Relaxed structures from a DFT study of the Ge vacancy at the Lomer edge dislocation in Ge (Fd-3m)

They can include metastable forms and reference structures, such as a clean host or a free molecule. Learned potentials proposed many of the starting structures, and made any amorphous part.

The defect in the dipole's cell (Ge559), relaxed in r2SCAN:
559
Lattice="19.962 -20.1924 -2.0262 19.9653 20.1924 1.9898 0 0 16.0607" pbc="T T T"
Ge 19.933 -18.02 -0.018
Ge 22.084 -16.592 -0.021
Ge 18.014 -16.542 -0.019
Ge 20.485 -12.27 -0.021
Ge 24.498 -12.269 -0.025
Ge 16.588 -12.203 -0.016
Ge 12.648 -12.13 -0.01
Ge 14.646 -10.785 -0.014
Ge 18.561 -10.786 -0.017
Ge 22.496 -10.818 -0.024
Ge 26.568 -10.844 -0.026
Ge 8.648 -6.774 -0.007
Ge 12.642 -6.773 -0.011
Ge 16.516 -6.611 -0.014
Ge 20.397 -6.485 -0.022
Ge 24.431 -6.443 -0.026
Ge 28.562 -6.296 -0.027
Ge 32.66 -6.294 -0.03
Ge 10.645 -5.476 -0.008
Ge 6.784 -5.266 -0.006
Ge 14.507 -5.265 -0.011
Ge 18.354 -5.057 -0.018
Ge 22.339 -5.026 -0.022
Ge 26.403 -4.944 -0.027
Ge 34.814 -4.937 -0.03
Ge 30.61 -4.757 -0.028
Ge 9.396 -1.308 -0.008
Ge 11.891 -1.309 -0.008
Ge 5.628 -0.818 -0.001
Ge 15.656 -0.818 -0.013
Ge 1.59 -0.738 0.003
Ge 19.694 -0.741 -0.016
Ge 23.74 -0.68 -0.019
Ge 37.467 -0.666 -0.026
Ge 27.838 -0.531 -0.029
Ge 33.341 -0.452 -0.004
Ge 19.659 -19.442 1.989
Ge 22.322 -15.158 1.983
Ge 18.337 -15.135 1.984
Ge 20.382 -13.701 1.983
Ge 24.417 -13.738 1.981
Ge 16.523 -13.567 1.994
Ge 10.648 -9.434 1.991
Ge 14.655 -9.436 1.989
Ge 18.562 -9.393 1.991
Ge 22.501 -9.364 1.983
Ge 26.572 -9.337 1.981
Ge 30.611 -9.327 1.978
Ge 8.637 -8.109 1.998
Ge 12.657 -8.107 1.995
Ge 16.583 -7.986 1.992
Ge 20.491 -7.912 1.987
Ge 24.502 -7.912 1.982
Ge 28.585 -7.817 1.979
Ge 10.644 -4.173 1.998
Ge 6.869 -3.903 2
Ge 14.42 -3.903 1.997
Ge 18.172 -3.638 1.988
Ge 22.161 -3.591 1.984
Ge 26.28 -3.477 1.98
Ge 34.937 -3.468 1.976
Ge 30.617 -3.215 1.978
Ge 8.872 -2.598 1.999
Ge 12.416 -2.599 2
Ge 5.189 -2.22 2.004
Ge 16.099 -2.218 1.993
Ge 20.053 -2.153 1.99
Ge 24.079 -2.103 1.985
Ge 37.138 -2.098 1.972
Ge 28.25 -1.944 1.982
Ge 32.974 -1.924 1.974
Ge 8.258 1.974 2.002
Ge 13.025 1.973 1.995
Ge 4.058 2.117 2.005
Ge 17.22 2.116 1.992
Ge 21.287 2.162 1.988
Ge 25.328 2.233 1.981
Ge 35.806 2.268 1.974
Ge 29.112 2.662 1.95
Ge 10.641 3.245 1.998
Ge 31.701 3.216 2.014
Ge 6.276 3.497 2.001
Ge 15.005 3.496 1.995
Ge 19.151 3.598 1.991
Ge 23.198 3.637 1.988
Ge 27.042 3.941 1.979
Ge 34.1 3.995 1.979
Ge 8.621 7.832 1.999
Ge 12.676 7.831 1.997
Ge 16.761 7.923 1.994
Ge 20.778 7.919 1.99
Ge 24.68 7.979 1.984
Ge 28.636 8.04 1.982
Ge 10.648 9.34 1.998
Ge 14.689 9.349 1.995
Ge 18.763 9.371 1.993
Ge 22.705 9.399 1.987
Ge 26.632 9.384 1.985
Ge 30.619 9.41 1.982
Ge 24.746 13.573 1.985
Ge 20.86 13.705 1.991
Ge 16.826 13.752 1.995
Ge 22.905 15.127 1.988
Ge 18.918 15.167 1.992
Ge 30.727 5.156 3.748
Ge 31.854 1.468 3.915
Ge 28.779 6.629 3.933
Ge 20.036 -18.033 3.996
Ge 22.143 -16.59 3.992
Ge 18.156 -16.548 3.995
Ge 20.484 -12.272 3.992
Ge 24.498 -12.27 3.989
Ge 16.589 -12.204 4.003
Ge 12.637 -12.103 3.993
Ge 10.647 -10.763 4.004
Ge 14.651 -10.782 3.991
Ge 18.561 -10.786 3.999
Ge 22.496 -10.82 3.989
Ge 26.568 -10.844 3.987
Ge 8.648 -6.776 4.004
Ge 12.641 -6.774 4.001
Ge 16.516 -6.612 3.998
Ge 20.397 -6.485 3.993
Ge 24.431 -6.443 3.988
Ge 28.562 -6.296 3.987
Ge 32.66 -6.295 3.984
Ge 10.644 -5.477 4.006
Ge 6.784 -5.267 4.007
Ge 14.507 -5.266 4.004
Ge 18.355 -5.057 3.996
Ge 22.339 -5.026 3.992
Ge 26.404 -4.944 3.987
Ge 34.814 -4.938 3.981
Ge 30.61 -4.757 3.984
Ge 9.395 -1.309 4.007
Ge 11.89 -1.31 4.007
Ge 5.626 -0.819 4.01
Ge 15.655 -0.818 3.999
Ge 1.59 -0.742 4.01
Ge 19.692 -0.741 3.994
Ge 23.738 -0.679 3.987
Ge 37.467 -0.668 3.971
Ge 27.839 -0.52 3.986
Ge 33.343 -0.456 3.955
Ge 7.858 0.555 4.01
Ge 13.425 0.557 4.004
Ge 3.746 0.695 4.013
Ge 17.535 0.696 4
Ge 21.584 0.749 3.998
Ge 25.627 0.829 3.999
Ge 35.576 0.84 3.981
Ge 29.391 1.333 4.012
Ge 10.647 4.779 4.006
Ge 6.43 4.96 4.008
Ge 14.865 4.959 4.002
Ge 18.941 5.034 3.996
Ge 22.937 5.052 3.991
Ge 26.796 5.278 3.986
Ge 34.466 5.309 3.989
Ge 8.591 6.31 4.005
Ge 12.702 6.31 4.003
Ge 16.842 6.452 4
Ge 20.887 6.486 3.994
Ge 24.77 6.607 3.988
Ge 32.543 6.731 3.991
Ge 26.613 10.741 3.984
Ge 18.759 10.827 4
Ge 22.7 10.794 3.993
Ge 14.687 10.856 4.002
Ge 24.684 12.194 3.99
Ge 16.755 12.281 4.001
Ge 20.769 12.276 3.996
Ge 12.673 12.376 4.003
Ge 23.083 16.549 3.995
Ge 19.093 16.603 3.999
Ge 21.203 18.037 3.995
Ge 28.662 8.023 5.938
Ge 19.681 -19.442 6.004
Ge 22.332 -15.155 6
Ge 18.353 -15.13 6.003
Ge 20.391 -13.697 6.001
Ge 24.423 -13.736 5.998
Ge 16.52 -13.575 6.009
Ge 10.642 -9.428 6.012
Ge 14.656 -9.435 6
Ge 18.564 -9.393 6.006
Ge 22.501 -9.365 5.997
Ge 26.572 -9.338 5.995
Ge 30.611 -9.329 5.993
Ge 8.632 -8.106 6.014
Ge 12.658 -8.107 6.009
Ge 16.585 -7.985 6.004
Ge 20.492 -7.912 6.001
Ge 24.502 -7.913 5.995
Ge 28.585 -7.819 5.993
Ge 10.643 -4.176 6.014
Ge 6.868 -3.905 6.014
Ge 14.419 -3.904 6.011
Ge 18.169 -3.64 6.003
Ge 22.16 -3.589 5.997
Ge 26.275 -3.477 5.991
Ge 34.93 -3.458 5.979
Ge 30.61 -3.218 5.991
Ge 8.871 -2.6 6.014
Ge 12.416 -2.601 6.014
Ge 5.189 -2.219 6.018
Ge 16.097 -2.217 6.008
Ge 20.051 -2.152 6.005
Ge 24.078 -2.098 5.998
Ge 37.136 -2.091 5.98
Ge 28.25 -1.951 5.993
Ge 32.956 -1.915 5.966
Ge 8.27 1.973 6.016
Ge 13.018 1.974 6.01
Ge 4.098 2.114 6.02
Ge 17.192 2.115 6.006
Ge 21.218 2.159 6.004
Ge 25.178 2.23 6.002
Ge 36.04 2.237 5.987
Ge 28.873 2.642 6.002
Ge 32.368 2.608 6.01
Ge 10.644 3.241 6.013
Ge 6.298 3.497 6.016
Ge 14.991 3.497 6.01
Ge 19.11 3.602 6.007
Ge 23.1 3.641 6.004
Ge 26.856 3.915 5.995
Ge 34.365 3.925 5.987
Ge 30.637 4.24 5.973
Ge 8.621 7.831 6.013
Ge 12.676 7.831 6.011
Ge 16.762 7.922 6.007
Ge 20.781 7.917 6.001
Ge 24.684 7.978 5.994
Ge 10.648 9.34 6.011
Ge 14.69 9.348 6.008
Ge 18.765 9.37 6.005
Ge 22.708 9.398 5.998
Ge 26.647 9.368 5.969
Ge 24.745 13.573 5.995
Ge 20.859 13.705 6.004
Ge 16.825 13.752 6.008
Ge 22.904 15.127 6.001
Ge 18.918 15.166 6.005
Ge 20.045 -18.033 8.011
Ge 22.15 -16.589 8.008
Ge 18.166 -16.547 8.011
Ge 20.49 -12.269 8.01
Ge 24.501 -12.268 8.006
Ge 16.593 -12.205 8.016
Ge 12.661 -12.081 8.02
Ge 10.647 -10.761 8.022
Ge 14.666 -10.761 8.018
Ge 18.564 -10.787 8.014
Ge 22.499 -10.817 8.006
Ge 26.57 -10.843 8.004
Ge 8.644 -6.777 8.023
Ge 12.641 -6.777 8.019
Ge 16.512 -6.618 8.017
Ge 20.397 -6.485 8.008
Ge 24.43 -6.444 8.002
Ge 28.561 -6.299 8.001
Ge 32.661 -6.298 7.998
Ge 10.643 -5.48 8.022
Ge 6.781 -5.267 8.023
Ge 14.506 -5.267 8.019
Ge 18.352 -5.06 8.013
Ge 22.339 -5.024 8.007
Ge 26.404 -4.945 8.001
Ge 34.812 -4.936 7.988
Ge 30.61 -4.763 7.997
Ge 9.397 -1.311 8.021
Ge 11.89 -1.311 8.022
Ge 5.634 -0.822 8.026
Ge 15.653 -0.819 8.015
Ge 1.604 -0.746 8.028
Ge 19.688 -0.744 8.012
Ge 23.734 -0.683 8.008
Ge 37.487 -0.682 7.994
Ge 27.842 -0.54 8.002
Ge 33.387 -0.544 8
Ge 7.863 0.555 8.024
Ge 13.424 0.557 8.018
Ge 3.758 0.695 8.027
Ge 17.53 0.697 8.014
Ge 21.574 0.751 8.012
Ge 25.614 0.831 8.009
Ge 35.612 0.835 7.995
Ge 29.371 1.329 7.997
Ge 31.863 1.321 8.014
Ge 10.646 4.779 8.02
Ge 6.435 4.96 8.023
Ge 14.859 4.96 8.018
Ge 18.925 5.037 8.013
Ge 22.906 5.061 8.01
Ge 26.754 5.276 8.002
Ge 34.475 5.278 7.997
Ge 30.618 5.481 8.012
Ge 8.593 6.311 8.021
Ge 12.699 6.311 8.019
Ge 16.832 6.456 8.016
Ge 20.866 6.495 8.013
Ge 24.742 6.614 8.006
Ge 28.627 6.777 8
Ge 32.608 6.784 8.004
Ge 26.619 10.73 7.981
Ge 18.759 10.825 8.013
Ge 22.7 10.793 8.005
Ge 14.688 10.854 8.016
Ge 24.688 12.187 7.994
Ge 16.756 12.279 8.013
Ge 20.77 12.275 8.009
Ge 12.673 12.374 8.016
Ge 23.084 16.547 8.01
Ge 19.091 16.607 8.009
Ge 21.204 18.038 8.009
Ge 19.681 -19.443 10.018
Ge 22.332 -15.156 10.018
Ge 18.352 -15.13 10.02
Ge 20.391 -13.698 10.017
Ge 24.422 -13.736 10.014
Ge 16.518 -13.576 10.022
Ge 10.641 -9.427 10.031
Ge 14.652 -9.437 10.036
Ge 18.562 -9.394 10.021
Ge 22.5 -9.365 10.014
Ge 26.572 -9.338 10.012
Ge 30.611 -9.328 10.009
Ge 8.63 -8.105 10.034
Ge 12.657 -8.105 10.031
Ge 16.583 -7.986 10.031
Ge 20.491 -7.911 10.019
Ge 24.502 -7.913 10.013
Ge 28.584 -7.819 10.011
Ge 10.644 -4.176 10.029
Ge 6.87 -3.906 10.031
Ge 14.42 -3.905 10.027
Ge 18.169 -3.64 10.019
Ge 22.159 -3.592 10.014
Ge 26.275 -3.484 10.009
Ge 34.951 -3.487 10.007
Ge 30.614 -3.233 10.008
Ge 8.872 -2.6 10.028
Ge 12.416 -2.601 10.029
Ge 5.191 -2.221 10.034
Ge 16.097 -2.218 10.023
Ge 20.049 -2.153 10.02
Ge 24.076 -2.103 10.015
Ge 37.146 -2.101 10.002
Ge 28.247 -1.96 10.01
Ge 32.98 -1.966 10.007
Ge 8.273 1.972 10.032
Ge 13.016 1.973 10.025
Ge 4.103 2.114 10.035
Ge 17.188 2.115 10.022
Ge 21.212 2.16 10.018
Ge 25.17 2.229 10.014
Ge 36.055 2.23 10.004
Ge 28.844 2.61 10.002
Ge 32.389 2.608 10.014
Ge 10.644 3.242 10.028
Ge 6.301 3.498 10.031
Ge 14.988 3.497 10.026
Ge 19.105 3.603 10.022
Ge 23.092 3.644 10.019
Ge 26.845 3.919 10.011
Ge 34.383 3.923 10.008
Ge 30.618 4.182 10.012
Ge 8.622 7.832 10.029
Ge 12.674 7.832 10.027
Ge 16.756 7.924 10.024
Ge 20.767 7.923 10.02
Ge 24.667 7.984 10.014
Ge 28.6 8.106 10.01
Ge 10.647 9.341 10.028
Ge 14.686 9.35 10.025
Ge 18.756 9.376 10.024
Ge 22.695 9.403 10.017
Ge 26.597 9.425 10.014
Ge 24.753 13.557 10.012
Ge 20.86 13.704 10.018
Ge 16.825 13.753 10.019
Ge 22.911 15.118 10.015
Ge 18.918 15.169 10.017
Ge 20.035 -18.034 12.026
Ge 22.142 -16.591 12.024
Ge 18.155 -16.55 12.026
Ge 20.482 -12.273 12.028
Ge 24.497 -12.27 12.023
Ge 16.585 -12.205 12.029
Ge 10.644 -10.763 12.041
Ge 14.644 -10.787 12.047
Ge 18.559 -10.788 12.029
Ge 22.494 -10.82 12.024
Ge 26.567 -10.844 12.021
Ge 8.647 -6.775 12.044
Ge 12.641 -6.773 12.038
Ge 16.516 -6.61 12.035
Ge 20.397 -6.484 12.025
Ge 24.43 -6.444 12.02
Ge 28.562 -6.298 12.019
Ge 32.661 -6.296 12.017
Ge 10.643 -5.476 12.038
Ge 6.783 -5.266 12.041
Ge 14.506 -5.265 12.036
Ge 18.355 -5.056 12.03
Ge 22.339 -5.024 12.025
Ge 26.403 -4.947 12.019
Ge 34.812 -4.934 12.025
Ge 30.61 -4.763 12.02
Ge 9.397 -1.311 12.036
Ge 11.89 -1.311 12.037
Ge 5.633 -0.822 12.042
Ge 15.652 -0.819 12.03
Ge 1.604 -0.748 12.043
Ge 19.687 -0.744 12.027
Ge 23.734 -0.684 12.022
Ge 37.487 -0.682 12.011
Ge 27.842 -0.542 12.017
Ge 33.386 -0.543 12.014
Ge 7.862 0.555 12.039
Ge 13.424 0.557 12.033
Ge 3.757 0.695 12.042
Ge 17.53 0.696 12.029
Ge 21.575 0.75 12.025
Ge 25.614 0.83 12.02
Ge 35.611 0.835 12.012
Ge 29.37 1.326 12.006
Ge 31.862 1.322 12.014
Ge 10.646 4.779 12.037
Ge 6.434 4.96 12.039
Ge 14.858 4.96 12.033
Ge 18.924 5.037 12.03
Ge 22.906 5.06 12.027
Ge 26.752 5.275 12.021
Ge 34.474 5.276 12.019
Ge 30.616 5.478 12.013
Ge 8.593 6.311 12.037
Ge 12.698 6.311 12.035
Ge 16.831 6.456 12.032
Ge 20.866 6.494 12.028
Ge 24.741 6.614 12.022
Ge 28.626 6.776 12.022
Ge 32.606 6.782 12.017
Ge 26.614 10.736 12.044
Ge 18.755 10.831 12.033
Ge 22.696 10.796 12.026
Ge 14.687 10.856 12.034
Ge 24.683 12.193 12.033
Ge 16.752 12.288 12.033
Ge 20.766 12.28 12.029
Ge 12.673 12.376 12.034
Ge 23.089 16.542 12.024
Ge 19.099 16.599 12.029
Ge 21.21 18.032 12.023
Ge 12.628 -12.111 12.052
Ge 19.66 -19.44 14.034
Ge 22.319 -15.159 14.035
Ge 18.331 -15.136 14.038
Ge 20.378 -13.703 14.036
Ge 24.415 -13.739 14.031
Ge 16.516 -13.57 14.038
Ge 14.654 -9.436 14.044
Ge 18.561 -9.393 14.035
Ge 22.5 -9.364 14.029
Ge 26.572 -9.338 14.027
Ge 30.611 -9.328 14.025
Ge 8.636 -8.109 14.05
Ge 12.656 -8.107 14.045
Ge 16.583 -7.986 14.041
Ge 20.49 -7.913 14.033
Ge 24.502 -7.913 14.028
Ge 28.584 -7.818 14.027
Ge 10.644 -4.173 14.045
Ge 6.869 -3.902 14.048
Ge 14.42 -3.902 14.043
Ge 18.172 -3.636 14.036
Ge 22.16 -3.589 14.032
Ge 26.274 -3.48 14.026
Ge 34.93 -3.457 14.036
Ge 30.611 -3.218 14.025
Ge 8.872 -2.597 14.045
Ge 12.417 -2.599 14.045
Ge 16.098 -2.215 14.039
Ge 20.052 -2.15 14.037
Ge 24.078 -2.099 14.033
Ge 37.135 -2.09 14.025
Ge 28.247 -1.957 14.026
Ge 32.956 -1.914 14.048
Ge 8.27 1.973 14.047
Ge 13.018 1.973 14.041
Ge 17.192 2.115 14.037
Ge 21.218 2.159 14.033
Ge 25.178 2.228 14.025
Ge 36.038 2.236 14.02
Ge 28.869 2.636 13.998
Ge 32.363 2.606 14.025
Ge 10.643 3.241 14.044
Ge 6.297 3.497 14.047
Ge 14.991 3.497 14.041
Ge 19.11 3.601 14.038
Ge 23.1 3.641 14.034
Ge 26.855 3.915 14.028
Ge 34.36 3.922 14.028
Ge 8.62 7.831 14.045
Ge 12.675 7.831 14.043
Ge 16.76 7.923 14.041
Ge 20.777 7.92 14.038
Ge 24.678 7.98 14.033
Ge 10.647 9.34 14.044
Ge 14.689 9.349 14.042
Ge 18.762 9.373 14.039
Ge 22.704 9.401 14.034
Ge 24.743 13.574 14.036
Ge 20.858 13.707 14.039
Ge 16.824 13.755 14.046
Ge 22.903 15.13 14.036
Ge 18.916 15.17 14.041
Ge 10.647 -9.434 14.052
Ge 5.189 -2.217 14.05
Ge 4.098 2.114 14.051
Ge 30.63 4.236 14.056
Ge 28.652 8.034 14.074
Ge 26.638 9.375 14.057
Ge 13.426 0.557 16.048
Ge 17.537 0.695 16.044
Ge 21.586 0.749 16.039
Ge 25.63 0.824 16.028
Ge 35.576 0.84 16.026
Ge 29.397 1.314 15.976
Ge 14.864 4.96 16.049
Ge 18.937 5.034 16.046
Ge 22.929 5.054 16.046
Ge 26.784 5.282 16.033
Ge 34.455 5.306 16.026
Ge 16.839 6.453 16.048
Ge 20.881 6.489 16.046
Ge 24.761 6.609 16.039
Ge 32.527 6.719 16.039
Ge 26.613 10.741 16.046
Ge 18.759 10.827 16.047
Ge 22.7 10.795 16.041
Ge 14.688 10.855 16.049
Ge 24.684 12.194 16.041
Ge 16.756 12.28 16.049
Ge 20.769 12.276 16.044
Ge 19.091 16.608 16.05
Ge 23.082 16.552 16.045
Ge 21.202 18.041 16.044
Ge 7.858 0.556 16.054
Ge 3.748 0.695 16.058
Ge 31.855 1.475 16.129
Ge 10.646 4.779 16.05
Ge 6.428 4.959 16.055
Ge 8.59 6.31 16.053
Ge 12.701 6.311 16.05
Ge 28.759 6.647 16.081
Ge 12.673 12.375 16.051
Ge 30.684 5.161 16.276
